Relaxed structures: BaSnO3/PbTiO3 on PrScO3(001)

Each layer is strained to the substrate's lattice, and an alloy is one ordered cell. In a superlattice, the layers' middles were held while the interfaces relaxed.

A superlattice of the two layers (Ba11O72Pb13Sn11Ti13), relaxed in r2SCAN:
120
Lattice="5.708 0 0 0 5.708 0 0 -0.0013 48.1471" pbc="T T T"
O 1.418 1.519 0.077
O 4.236 1.475 0.15
Ti 2.889 2.8 0.117
O 1.485 4.298 0.067
O 4.225 4.274 0.104
Sn 0.002 5.689 0.089
O 0.012 0.004 2.147
Ba 0.009 2.859 2.118
O 2.837 2.858 2.098
Ba 2.85 5.693 2.121
Sn 0 0.002 4.228
O 1.469 1.387 4.22
O 4.325 1.472 4.21
Sn 2.854 2.853 4.212
O 1.386 4.24 4.221
O 4.237 4.324 4.207
Ba 2.854 -0.001 6.306
O 5.704 0 6.31
Ba 0 2.854 6.306
O 2.858 2.854 6.307
Sn 0 0 8.4
O 4.205 1.35 8.401
O 1.351 1.503 8.399
Sn 2.854 2.854 8.4
O 4.357 4.204 8.401
O 1.503 4.357 8.399
O 0.001 -0.001 10.5
Ba 2.854 -0.001 10.5
Ba 0 2.853 10.5
O 2.853 2.853 10.5
Sn 0 -0.001 12.6
O 1.503 1.35 12.601
O 4.357 1.503 12.599
Sn 2.854 2.853 12.6
O 1.351 4.204 12.601
O 4.205 4.357 12.599
Ba 2.854 -0.001 14.7
O 5.707 -0.001 14.7
Ba 0 2.853 14.7
O 2.855 2.853 14.7
Sn 0 0.001 16.792
O 4.203 1.349 16.789
O 1.349 1.503 16.778
Sn 2.851 2.852 16.791
O 4.355 4.204 16.801
O 1.501 4.356 16.79
O 0.012 0.014 18.884
O 2.837 2.836 18.882
Ba 5.702 2.854 18.871
Ba 2.855 5.706 18.896
O 1.306 4.154 20.947
O 1.55 1.299 21.037
O 4.383 1.525 20.953
Sn 2.856 2.869 20.971
O 4.192 4.364 20.955
Sn 5.7 5.702 20.975
Ba 5.696 2.899 23.035
Pb 2.761 0.248 23.099
O 2.872 2.711 23.066
O 0.018 5.688 23.06
Ti 5.677 0.135 24.991
O 1.435 1.318 24.971
O 4.289 1.329 25.027
Ti 2.849 3.042 25.013
O 1.452 4.202 24.986
O 4.294 4.193 25.043
Pb 2.776 0.306 26.931
O 2.791 2.719 26.939
O 0.084 5.571 26.944
Pb 5.704 3.158 26.971
O 4.28 1.354 28.809
O 4.29 4.198 28.803
Ti 5.67 0.181 28.872
O 1.429 1.32 28.947
Ti 2.873 3.029 28.876
O 1.428 4.17 28.951
Pb 2.804 0.223 30.813
O 2.985 2.755 30.803
Pb 0.028 3.079 30.82
O 5.579 5.606 30.804
O 1.427 1.426 32.598
O 1.427 4.28 32.598
Ti 0 -0.001 32.734
Ti 2.854 2.853 32.734
O 4.281 1.425 32.869
O 4.281 4.279 32.869
O 0.167 -0.001 34.66
Pb 2.895 -0.001 34.66
O 2.687 2.853 34.66
Pb 5.667 2.853 34.66
O 4.281 1.425 36.452
O 4.281 4.279 36.452
Ti 0 -0.001 36.587
Ti 2.854 2.853 36.587
O 1.427 1.426 36.722
O 1.427 4.28 36.722
Pb 2.813 -0.001 38.514
O 5.541 -0.001 38.514
Pb 0.041 2.853 38.514
O 3.021 2.853 38.514
O 1.43 1.523 40.349
O 1.415 4.375 40.336
Ti 2.896 2.688 40.446
Ti 5.682 5.542 40.436
O 4.273 1.481 40.531
O 4.281 4.34 40.531
O 0.093 0.121 42.379
Pb 0.084 2.546 42.374
O 2.744 2.991 42.38
Pb 2.844 5.392 42.382
O 4.285 1.511 44.242
O 1.411 1.536 44.347
Ti 2.895 2.664 44.327
O 4.26 4.368 44.28
Ti 0 5.532 44.301
O 1.413 4.374 44.374
O 5.634 0.163 46.212
Pb 0.144 2.618 46.214
O 2.86 2.943 46.259
Pb 2.886 5.379 46.267
